Relaxed structures: P63mc ZnO(10-10) on Fm-3m ZrO2(111)

2 cells of ZnO(10-10) on 3 of ZrO2(111), with [1-213] along [1-21]; the film is strained by +3.6% and −3.7% in the plane and +0.4% along its normal. The learned potential PET-MAD placed the film on the substrate, for up to three pairs of terminations. DFT then relaxed up to 6 Å on each side of the interface, with the rest of the substrate held and the rest of the film rigid, and the same atoms of each slab alone.

The strained slab of P63mc ZnO(10-10) alone (32 O and 32 Zn atoms), relaxed in r2SCAN+rVV10:
64
Lattice="0 6.2226 0 -5.3889 -3.1113 0 0 0 33.6" pbc="T T F"
O -3.071 0.598 6.512
O -0.376 5.265 6.512
Zn -4.866 -2.517 6.861
Zn -2.171 2.149 6.861
Zn -2.076 -0.79 7.351
Zn -4.77 0.765 7.351
O -0.363 2.172 7.487
O -3.058 3.728 7.486
O -1.709 -0.163 9.279
O -4.404 1.393 9.279
Zn -0.731 1.534 9.369
Zn -3.426 3.089 9.369
Zn -3.406 0.01 10.243
Zn -0.712 4.677 10.243
O -4.398 -1.706 10.281
O -1.704 2.961 10.281
Zn -4.762 -2.342 12.104
O -3.058 0.611 12.097
Zn -2.068 2.324 12.104
O -0.364 5.278 12.097
Zn -2.067 -0.787 13.071
Zn -4.762 0.769 13.071
O -0.364 2.166 13.078
O -3.058 3.721 13.078
O -1.711 -0.167 14.906
O -4.406 1.388 14.906
Zn -0.72 1.547 14.913
Zn -3.415 3.102 14.913
O -4.405 -1.723 15.887
Zn -3.414 -0.009 15.879
O -1.711 2.944 15.887
Zn -0.72 4.658 15.879
Zn -4.762 -2.342 17.722
O -3.058 0.611 17.714
Zn -2.068 2.324 17.722
O -0.364 5.278 17.714
Zn -2.067 -0.787 18.688
Zn -4.762 0.769 18.688
O -0.364 2.166 18.695
O -3.058 3.721 18.695
O -1.711 -0.167 20.523
O -4.406 1.388 20.523
Zn -0.72 1.547 20.53
Zn -3.415 3.102 20.53
O -4.405 -1.723 21.504
Zn -3.414 -0.009 21.497
O -1.711 2.944 21.504
Zn -0.72 4.658 21.497
O -3.051 0.628 23.32
O -0.356 5.295 23.32
Zn -4.754 -2.323 23.359
Zn -2.059 2.344 23.359
Zn -2.077 -0.799 24.233
Zn -4.772 0.757 24.233
O -0.362 2.172 24.321
O -3.057 3.728 24.321
O -1.71 -0.16 26.116
O -4.405 1.395 26.116
Zn -0.729 1.544 26.25
Zn -3.424 3.099 26.25
Zn -3.52 -0.185 26.741
Zn -0.825 4.482 26.741
O -4.419 -1.736 27.088
O -1.725 2.931 27.088
